Relaxed crystal structures

Mg6HfN2 (P-3m1), relaxed in r2SCAN:
{"group": "P-3m1", "cell": {"a": 3.178, "c": 17.877}, "sites": [["Hf", "1a", 0, 0, 0], ["N", "2d", "1/3", "2/3", 0.0703], ["Mg", "2d", "2/3", "1/3", 0.141], ["Mg", "2d", "1/3", "2/3", 0.2861], ["Mg", "2d", "2/3", "1/3", 0.4293]]}

Mg11N (P-3m1), relaxed in r2SCAN:
{"group": "P-3m1", "cell": {"a": 3.191, "c": 28.265}, "sites": [["N", "1a", 0, 0, 0], ["Mg", "2d", "1/3", "2/3", 0.0366], ["Mg", "2d", "2/3", "1/3", 0.1361], ["Mg", "2d", "1/3", "2/3", 0.2275], ["Mg", "2d", "2/3", "1/3", 0.3181], ["Mg", "2d", "1/3", "2/3", 0.4089], ["Mg", "1b", 0, 0, 0.5]]}

Mg10N (P-3m1), relaxed in r2SCAN:
{"group": "P-3m1", "cell": {"a": 3.19, "c": 25.664}, "sites": [["N", "1a", 0, 0, 0], ["Mg", "2d", "1/3", "2/3", 0.0403], ["Mg", "2d", "2/3", "1/3", 0.1501], ["Mg", "2d", "1/3", "2/3", 0.2509], ["Mg", "2d", "2/3", "1/3", 0.3507], ["Mg", "2d", "1/3", "2/3", 0.4502]]}

Na4MgN (P4/nmm), relaxed in r2SCAN:
{"group": "P4/nmm", "origin": 2, "cell": {"a": 3.898, "c": 19.402}, "sites": [["Mg", "2a", 0.75, 0.25, 0], ["N", "2c", 0.25, 0.25, 0.047], ["Na", "2c", 0.25, 0.25, 0.8901], ["Na", "2c", 0.25, 0.25, 0.1798], ["Na", "2c", 0.25, 0.25, 0.6919], ["Na", "2c", 0.25, 0.25, 0.4379]]}

MgHf3B8 (P6/mmm), relaxed in r2SCAN:
{"group": "P6/mmm", "cell": {"a": 3.122, "c": 14.027}, "sites": [["Hf", "1a", 0, 0, 0], ["Hf", "2e", 0, 0, 0.2483], ["Mg", "1b", 0, 0, 0.5], ["B", "4h", "1/3", "2/3", 0.1242], ["B", "4h", "1/3", "2/3", 0.3721]]}

ScMg8N2 (P-3m1), relaxed in r2SCAN:
{"group": "P-3m1", "cell": {"a": 3.191, "c": 22.989}, "sites": [["Sc", "1a", 0, 0, 0], ["N", "2d", "1/3", "2/3", 0.0564], ["Mg", "2d", "2/3", "1/3", 0.1011], ["Mg", "2d", "1/3", "2/3", 0.2205], ["Mg", "2d", "2/3", "1/3", 0.3328], ["Mg", "2d", "1/3", "2/3", 0.4443]]}

Mg10N (R-3m), relaxed in r2SCAN:
{"group": "R-3m", "cell": {"a": 3.19, "c": 76.696}, "sites": [["N", "3a", 0, 0, 0], ["Mg", "6c", 0, 0, 0.3199], ["Mg", "6c", 0, 0, 0.0493], ["Mg", "6c", 0, 0, 0.2502], ["Mg", "6c", 0, 0, 0.1166], ["Mg", "6c", 0, 0, 0.1834]]}

ScMg9N2 (R3m), relaxed in PBEsol:
{"group": "R3m", "cell": {"a": 3.188, "c": 76.469}, "sites": [["Sc", "3a", 0, 0, 0], ["N", "3a", 0, 0, 0.6835], ["N", "3a", 0, 0, 0.3167], ["Mg", "3a", 0, 0, 0.3636], ["Mg", "3a", 0, 0, 0.7325], ["Mg", "3a", 0, 0, 0.4329], ["Mg", "3a", 0, 0, 0.7997], ["Mg", "3a", 0, 0, 0.4997], ["Mg", "3a", 0, 0, 0.8664], ["Mg", "3a", 0, 0, 0.5665], ["Mg", "3a", 0, 0, 0.9335], ["Mg", "3a", 0, 0, 0.6364]]}

ScMg9N2 (R3m), relaxed in r2SCAN:
{"group": "R3m", "cell": {"a": 3.194, "c": 76.679}, "sites": [["Sc", "3a", 0, 0, 0], ["N", "3a", 0, 0, 0.6837], ["N", "3a", 0, 0, 0.3165], ["Mg", "3a", 0, 0, 0.3636], ["Mg", "3a", 0, 0, 0.7328], ["Mg", "3a", 0, 0, 0.4331], ["Mg", "3a", 0, 0, 0.7998], ["Mg", "3a", 0, 0, 0.4997], ["Mg", "3a", 0, 0, 0.8663], ["Mg", "3a", 0, 0, 0.5662], ["Mg", "3a", 0, 0, 0.9331], ["Mg", "3a", 0, 0, 0.6364]]}

Mg10N (P-3m1), relaxed in r2SCAN:
{"group": "P-3m1", "cell": {"a": 3.215, "c": 50.694}, "sites": [["Mg", "1a", 0, 0, 0], ["N", "2d", "1/3", "2/3", 0.0262], ["Mg", "2d", "2/3", "1/3", 0.0414], ["Mg", "2d", "1/3", "2/3", 0.0952], ["Mg", "2d", "2/3", "1/3", 0.1462], ["Mg", "2d", "1/3", "2/3", 0.1966], ["Mg", "2d", "2/3", "1/3", 0.2471], ["Mg", "2d", "1/3", "2/3", 0.2974], ["Mg", "2d", "2/3", "1/3", 0.3479], ["Mg", "2d", "1/3", "2/3", 0.3983], ["Mg", "2d", "2/3", "1/3", 0.449], ["Mg", "1b", 0, 0, 0.5]]}

Mg10N (C2/m), relaxed in r2SCAN:
{"group": "C2/m", "cell": {"a": 5.506, "b": 15.74, "c": 5.182, "beta": 89.39}, "sites": [["N", "2a", 0, 0, 0], ["Mg", "4i", 0.3108, 0, 0.2425], ["Mg", "8j", 0.3442, 0.2027, 0.2529], ["Mg", "8j", 0.3369, 0.4044, 0.2383]]}
